Relaxed structures from a DFT study of CH3CHNHCH3 adsorbed on Ni/Si-terminated NiSi(111)

They can include metastable forms and reference structures, such as a clean host or a free molecule. Learned potentials proposed many of the starting structures, and made any amorphous part.

A slab (C3H8NNi42Si48), relaxed in rev-vdW-DF2 with the first 51 atoms held:
102
Lattice="12.2077 0 0 -3.6401 9.4845 0 0 0 25" pbc="T T F"
Si 10.925 0.632 6
Si 5.643 3.794 6
Si 0.36 6.955 6
Ni 10.224 2.833 6.214
Ni 4.942 5.995 6.214
Ni -0.341 9.156 6.214
Si 5.426 0.475 6.349
Si 0.144 3.637 6.349
Si 7.069 6.798 6.349
Si 1.746 1.488 6.425
Si 8.671 4.65 6.425
Si 3.389 7.811 6.425
Ni 3.874 2.291 6.56
Ni -1.409 5.453 6.56
Ni 5.516 8.614 6.56
Si 8.455 1.331 6.774
Si 3.172 4.492 6.774
Si -2.11 7.654 6.774
Ni 6.365 2.25 7.511
Ni 1.083 5.412 7.511
Ni 8.008 8.573 7.511
Ni -0.119 1.743 7.78
Ni 6.806 4.905 7.78
Ni 1.523 8.066 7.78
Si 9.998 2.662 8.517
Si 4.716 5.824 8.517
Si -0.567 8.985 8.517
Ni 2.372 1.702 8.731
Ni 9.297 4.863 8.731
Ni 4.015 8.025 8.731
Si 6.102 0.357 8.942
Si 4.499 2.505 8.866
Si 0.82 3.518 8.942
Si -0.783 5.667 8.866
Si 7.745 6.68 8.942
Si 6.142 8.828 8.866
Ni 8.229 1.16 9.077
Ni 2.947 4.321 9.077
Ni -2.336 7.483 9.077
Si 0.603 0.2 9.291
Si 7.528 3.361 9.291
Si 2.246 6.522 9.291
Ni 10.721 1.119 10.028
Ni 5.438 4.28 10.028
Ni 0.156 7.441 10.028
Ni 4.236 0.612 10.296
Ni -1.046 3.773 10.296
Ni 5.879 6.934 10.296
Si 2.147 1.531 11.033
Si 9.072 4.692 11.033
Si 3.789 7.854 11.033
Ni 6.739 0.557 11.211
Ni 1.44 3.729 11.235
Ni 8.347 6.888 11.274
Si 8.867 1.359 11.412
Si 3.577 4.506 11.414
Si -1.71 7.645 11.419
Si 5.179 2.364 11.475
Si -0.097 5.527 11.524
Si 6.809 8.705 11.464
Ni 0.381 0.004 11.584
Ni 7.31 3.168 11.574
Ni 2.039 6.343 11.583
Si -0.313 2.228 11.79
Si 6.609 5.38 11.761
Si 1.327 8.554 11.768
Ni -0.806 9.442 12.529
Ni 9.78 3.143 12.556
Ni 4.466 6.296 12.59
Ni 3.291 2.577 12.829
Ni 4.921 8.945 12.837
Ni -1.985 5.766 12.889
Si 6.542 0.295 13.592
Si 1.298 3.435 13.631
Ni 5.722 2.502 13.71
Si 8.155 6.575 13.684
Ni 7.36 8.811 13.695
Ni 0.518 5.69 13.774
Si 0.932 0.013 13.936
Si 7.86 3.158 13.938
Ni 6.428 4.974 13.921
Ni 1.13 8.183 13.932
Si 9.527 1.222 14.004
Ni -0.478 1.851 13.983
Si 4.201 4.347 13.973
Si -1.056 7.554 14.042
Si 2.682 6.404 14.078
Si 4.189 0.885 14.24
Si -1.041 4.071 14.249
Si 5.766 7.252 14.229
H 3.108 8.045 15.816
N 3.458 7.073 15.865
C 4.956 7.143 16.008
H 5.267 6.17 16.421
H 5.068 9.252 16.542
H 1.7 6.476 16.874
C 5.366 8.271 16.949
H 3.062 5.32 16.966
C 2.787 6.383 16.997
H 6.459 8.288 17.06
H 3.093 6.822 17.956
H 4.924 8.159 17.953

A slab (C3H8NNi42Si48), relaxed in rev-vdW-DF2 with the first 51 atoms held:
102
Lattice="12.2077 0 0 -3.6401 9.4845 0 0 0 25" pbc="T T F"
Si 10.925 0.632 6
Si 5.643 3.794 6
Si 0.36 6.955 6
Ni 10.224 2.833 6.214
Ni 4.942 5.995 6.214
Ni -0.341 9.156 6.214
Si 5.426 0.475 6.349
Si 0.144 3.637 6.349
Si 7.069 6.798 6.349
Si 1.746 1.488 6.425
Si 8.671 4.65 6.425
Si 3.389 7.811 6.425
Ni 3.874 2.291 6.56
Ni -1.409 5.453 6.56
Ni 5.516 8.614 6.56
Si 8.455 1.331 6.774
Si 3.172 4.492 6.774
Si -2.11 7.654 6.774
Ni 6.365 2.25 7.511
Ni 1.083 5.412 7.511
Ni 8.008 8.573 7.511
Ni -0.119 1.743 7.78
Ni 6.806 4.905 7.78
Ni 1.523 8.066 7.78
Si 9.998 2.662 8.517
Si 4.716 5.824 8.517
Si -0.567 8.985 8.517
Ni 2.372 1.702 8.731
Ni 9.297 4.863 8.731
Ni 4.015 8.025 8.731
Si 6.102 0.357 8.942
Si 4.499 2.505 8.866
Si 0.82 3.518 8.942
Si -0.783 5.667 8.866
Si 7.745 6.68 8.942
Si 6.142 8.828 8.866
Ni 8.229 1.16 9.077
Ni 2.947 4.321 9.077
Ni -2.336 7.483 9.077
Si 0.603 0.2 9.291
Si 7.528 3.361 9.291
Si 2.246 6.522 9.291
Ni 10.721 1.119 10.028
Ni 5.438 4.28 10.028
Ni 0.156 7.441 10.028
Ni 4.236 0.612 10.296
Ni -1.046 3.773 10.296
Ni 5.879 6.934 10.296
Si 2.147 1.531 11.033
Si 9.072 4.692 11.033
Si 3.789 7.854 11.033
Ni 1.451 3.717 11.23
Ni 8.367 6.893 11.235
Ni 6.7 0.564 11.279
Si 8.853 1.325 11.419
Si 3.589 4.528 11.412
Si -1.705 7.679 11.406
Si 5.172 2.384 11.46
Si -0.098 5.532 11.454
Si 6.825 8.688 11.534
Ni 0.395 0.011 11.567
Ni 7.307 3.171 11.591
Ni 2.037 6.331 11.572
Si -0.33 2.224 11.775
Si 6.62 5.395 11.791
Si 1.318 8.541 11.776
Ni 9.759 3.123 12.534
Ni 4.508 6.314 12.562
Ni -0.848 9.461 12.636
Ni 3.283 2.626 12.812
Ni -1.986 5.727 12.809
Ni 4.938 8.935 12.895
Si 1.258 3.417 13.611
Si 8.258 6.656 13.642
Si 6.506 0.269 13.69
Ni 5.71 2.507 13.696
Ni 0.484 5.649 13.67
Ni 7.468 8.892 13.781
Si 7.851 3.189 13.947
Si 2.6 6.365 13.934
Si -1.036 7.455 13.919
Si 9.484 1.247 14.044
Ni -0.557 1.924 13.961
Si 4.251 4.39 14.004
Ni 6.461 5.038 13.985
Ni 1.135 8.159 13.955
Si 1.023 0.319 14.053
Si 4.118 0.951 14.248
Si -1.102 4.101 14.244
Si 5.907 7.256 14.252
N 1.893 0.397 15.92
C 3.223 1.103 15.977
H 2.986 2.177 16.069
H -1.55 8.875 16.056
H 0.646 1.881 16.749
H 0.032 0.216 16.904
C 0.933 0.842 16.961
H 0.661 9.044 17.069
C 4.07 0.634 17.156
H 5.027 1.175 17.156
H 1.38 0.767 17.962
H 3.585 0.815 18.129

A slab (C3H8NNi42Si48), relaxed in rev-vdW-DF2 with the first 51 atoms held:
102
Lattice="12.2077 0 0 -3.6401 9.4845 0 0 0 25" pbc="T T F"
Si 10.925 0.632 6
Si 5.643 3.794 6
Si 0.36 6.955 6
Ni 10.224 2.833 6.214
Ni 4.942 5.995 6.214
Ni -0.341 9.156 6.214
Si 5.426 0.475 6.349
Si 0.144 3.637 6.349
Si 7.069 6.798 6.349
Si 1.746 1.488 6.425
Si 8.671 4.65 6.425
Si 3.389 7.811 6.425
Ni 3.874 2.291 6.56
Ni -1.409 5.453 6.56
Ni 5.516 8.614 6.56
Si 8.455 1.331 6.774
Si 3.172 4.492 6.774
Si -2.11 7.654 6.774
Ni 6.365 2.25 7.511
Ni 1.083 5.412 7.511
Ni 8.008 8.573 7.511
Ni -0.119 1.743 7.78
Ni 6.806 4.905 7.78
Ni 1.523 8.066 7.78
Si 9.998 2.662 8.517
Si 4.716 5.824 8.517
Si -0.567 8.985 8.517
Ni 2.372 1.702 8.731
Ni 9.297 4.863 8.731
Ni 4.015 8.025 8.731
Si 6.102 0.357 8.942
Si 4.499 2.505 8.866
Si 0.82 3.518 8.942
Si -0.783 5.667 8.866
Si 7.745 6.68 8.942
Si 6.142 8.828 8.866
Ni 8.229 1.16 9.077
Ni 2.947 4.321 9.077
Ni -2.336 7.483 9.077
Si 0.603 0.2 9.291
Si 7.528 3.361 9.291
Si 2.246 6.522 9.291
Ni 10.721 1.119 10.028
Ni 5.438 4.28 10.028
Ni 0.156 7.441 10.028
Ni 4.236 0.612 10.296
Ni -1.046 3.773 10.296
Ni 5.879 6.934 10.296
Si 2.147 1.531 11.033
Si 9.072 4.692 11.033
Si 3.789 7.854 11.033
Ni 6.725 0.561 11.221
Ni 1.42 3.719 11.245
Ni 8.367 6.876 11.227
Si 8.861 1.369 11.405
Si 3.57 4.507 11.414
Si -1.7 7.683 11.404
Si 5.163 2.369 11.503
Si -0.12 5.545 11.455
Si 6.808 8.69 11.469
Ni -3.257 9.469 11.546
Ni 7.306 3.172 11.579
Ni 2.02 6.335 11.579
Si -0.335 2.2 11.846
Si 6.599 5.387 11.802
Si 1.326 8.557 11.796
Ni 4.482 6.306 12.541
Ni -0.796 9.476 12.537
Ni 9.751 3.159 12.626
Ni -2.017 5.829 12.828
Ni 4.918 8.932 12.838
Ni 3.262 2.631 12.868
Si 6.548 0.325 13.622
Si 1.227 3.514 13.598
Si 8.178 6.618 13.629
Ni 5.703 2.551 13.73
Ni 0.442 5.74 13.672
Ni 7.366 8.847 13.687
Si 0.925 0.074 13.898
Si 9.484 1.218 13.942
Si 7.822 3.267 13.941
Si 2.582 6.404 13.941
Si 4.189 4.425 14.035
Ni 6.392 5.06 14.001
Si -1.065 7.596 14.025
Ni 1.145 8.218 13.992
Ni -0.522 1.93 14.102
Si -1.165 4.245 14.238
Si 4.18 0.931 14.259
Si 5.819 7.259 14.255
N -0.635 2.503 16.137
C -1.392 3.801 16.102
H 9.751 3.537 16.23
H 0.35 2.723 16.326
H 10.075 1.239 16.904
H 0.092 5.102 17.013
H 11.738 0.64 17.108
C 11.104 1.536 17.148
H -1.566 5.724 17.069
C -0.96 4.809 17.155
H 11.129 1.962 18.165
H -1.085 4.419 18.179

A slab (C3H8NNi42Si48), relaxed in rev-vdW-DF2 with the first 51 atoms held:
102
Lattice="12.2077 0 0 -3.6401 9.4845 0 0 0 25" pbc="T T F"
Si 10.925 0.632 6
Si 5.643 3.794 6
Si 0.36 6.955 6
Ni 10.224 2.833 6.214
Ni 4.942 5.995 6.214
Ni -0.341 9.156 6.214
Si 5.426 0.475 6.349
Si 0.144 3.637 6.349
Si 7.069 6.798 6.349
Si 1.746 1.488 6.425
Si 8.671 4.65 6.425
Si 3.389 7.811 6.425
Ni 3.874 2.291 6.56
Ni -1.409 5.453 6.56
Ni 5.516 8.614 6.56
Si 8.455 1.331 6.774
Si 3.172 4.492 6.774
Si -2.11 7.654 6.774
Ni 6.365 2.25 7.511
Ni 1.083 5.412 7.511
Ni 8.008 8.573 7.511
Ni -0.119 1.743 7.78
Ni 6.806 4.905 7.78
Ni 1.523 8.066 7.78
Si 9.998 2.662 8.517
Si 4.716 5.824 8.517
Si -0.567 8.985 8.517
Ni 2.372 1.702 8.731
Ni 9.297 4.863 8.731
Ni 4.015 8.025 8.731
Si 6.102 0.357 8.942
Si 4.499 2.505 8.866
Si 0.82 3.518 8.942
Si -0.783 5.667 8.866
Si 7.745 6.68 8.942
Si 6.142 8.828 8.866
Ni 8.229 1.16 9.077
Ni 2.947 4.321 9.077
Ni -2.336 7.483 9.077
Si 0.603 0.2 9.291
Si 7.528 3.361 9.291
Si 2.246 6.522 9.291
Ni 10.721 1.119 10.028
Ni 5.438 4.28 10.028
Ni 0.156 7.441 10.028
Ni 4.236 0.612 10.296
Ni -1.046 3.773 10.296
Ni 5.879 6.934 10.296
Si 2.147 1.531 11.033
Si 9.072 4.692 11.033
Si 3.789 7.854 11.033
Ni 1.457 3.72 11.208
Ni 8.365 6.89 11.237
Ni 6.706 0.565 11.273
Si 8.855 1.321 11.419
Si 3.585 4.518 11.414
Si -1.705 7.67 11.416
Si 5.168 2.382 11.464
Si -0.105 5.526 11.474
Si 6.83 8.688 11.524
Ni 0.397 0.022 11.588
Ni 7.307 3.164 11.583
Ni 2.026 6.331 11.574
Si -0.313 2.232 11.766
Si 6.611 5.388 11.79
Si 1.328 8.543 11.758
Ni 9.76 3.117 12.527
Ni 4.495 6.301 12.557
Ni -0.815 9.459 12.592
Ni 3.282 2.617 12.832
Ni -1.992 5.738 12.83
Ni 4.942 8.925 12.888
Si 1.263 3.463 13.585
Si 8.218 6.585 13.631
Si 6.513 0.245 13.681
Ni 5.72 2.483 13.694
Ni 0.436 5.663 13.71
Ni 7.442 8.844 13.776
Ni -0.506 1.851 13.926
Si 7.86 3.172 13.933
Si 2.576 6.316 13.937
Ni 1.145 8.132 13.912
Si 9.512 1.229 14.04
Si 4.24 4.373 14.012
Ni 6.444 5.007 13.982
Si -1.08 7.509 13.973
Si 1.044 0.041 14.097
Si 4.127 0.923 14.24
Si -1.09 4.038 14.237
Si 5.881 7.228 14.247
H 1.484 1.782 15.671
N 1.815 0.819 15.853
C 3.321 0.924 16.021
H 3.511 1.928 16.443
H 0.07 8.336 16.612
H -0.012 0.425 16.814
H 5.005 -0.001 16.977
C 1.06 0.31 17.027
C 0.272 9.36 16.959
H -2.36 8.73 17.173
H 1.32 0.875 17.933
H -0.093 9.467 17.992

A slab (C3H8NNi42Si48), relaxed in rev-vdW-DF2 with the first 51 atoms held:
102
Lattice="12.2077 0 0 -3.6401 9.4845 0 0 0 25" pbc="T T F"
Si 10.925 0.632 6
Si 5.643 3.794 6
Si 0.36 6.955 6
Ni 10.224 2.833 6.214
Ni 4.942 5.995 6.214
Ni -0.341 9.156 6.214
Si 5.426 0.475 6.349
Si 0.144 3.637 6.349
Si 7.069 6.798 6.349
Si 1.746 1.488 6.425
Si 8.671 4.65 6.425
Si 3.389 7.811 6.425
Ni 3.874 2.291 6.56
Ni -1.409 5.453 6.56
Ni 5.516 8.614 6.56
Si 8.455 1.331 6.774
Si 3.172 4.492 6.774
Si -2.11 7.654 6.774
Ni 6.365 2.25 7.511
Ni 1.083 5.412 7.511
Ni 8.008 8.573 7.511
Ni -0.119 1.743 7.78
Ni 6.806 4.905 7.78
Ni 1.523 8.066 7.78
Si 9.998 2.662 8.517
Si 4.716 5.824 8.517
Si -0.567 8.985 8.517
Ni 2.372 1.702 8.731
Ni 9.297 4.863 8.731
Ni 4.015 8.025 8.731
Si 6.102 0.357 8.942
Si 4.499 2.505 8.866
Si 0.82 3.518 8.942
Si -0.783 5.667 8.866
Si 7.745 6.68 8.942
Si 6.142 8.828 8.866
Ni 8.229 1.16 9.077
Ni 2.947 4.321 9.077
Ni -2.336 7.483 9.077
Si 0.603 0.2 9.291
Si 7.528 3.361 9.291
Si 2.246 6.522 9.291
Ni 10.721 1.119 10.028
Ni 5.438 4.28 10.028
Ni 0.156 7.441 10.028
Ni 4.236 0.612 10.296
Ni -1.046 3.773 10.296
Ni 5.879 6.934 10.296
Si 2.147 1.531 11.033
Si 9.072 4.692 11.033
Si 3.789 7.854 11.033
Ni 6.726 0.562 11.221
Ni 1.418 3.717 11.246
Ni 8.368 6.875 11.226
Si 8.864 1.374 11.406
Si 3.569 4.506 11.413
Si -1.7 7.683 11.404
Si 5.163 2.368 11.504
Si -0.121 5.544 11.453
Si 6.809 8.69 11.472
Ni -3.257 9.467 11.544
Ni 7.307 3.173 11.578
Ni 2.022 6.335 11.573
Si -0.338 2.199 11.847
Si 6.599 5.388 11.802
Si 1.326 8.556 11.797
Ni 4.48 6.305 12.543
Ni -0.797 9.477 12.539
Ni 9.747 3.165 12.646
Ni -2.018 5.832 12.833
Ni 4.915 8.927 12.832
Ni 3.261 2.631 12.868
Si 6.546 0.327 13.621
Si 1.226 3.516 13.605
Si 8.174 6.626 13.626
Ni 5.701 2.554 13.733
Ni 0.443 5.752 13.658
Ni 7.363 8.857 13.694
Si 0.923 0.094 13.89
Si 9.474 1.213 13.935
Si 7.816 3.278 13.937
Si 2.579 6.408 13.938
Si 4.183 4.425 14.035
Ni 6.384 5.066 13.999
Si -1.07 7.601 14.028
Ni 1.141 8.222 13.994
Ni -0.519 1.949 14.105
Si -1.156 4.251 14.25
Si 4.178 0.934 14.262
Si 5.816 7.264 14.258
N -0.784 2.446 16.155
C -1.184 3.903 16.152
H 10.614 1.893 16.454
H 8.904 3.623 16.581
H -0.338 4.471 16.574
H 1.254 2.638 16.653
H 9.518 5.25 16.922
H 0.534 1.056 17.037
C 0.355 2.139 17.041
C 9.772 4.18 16.968
H 9.914 3.909 18.028
H 0.167 2.481 18.074
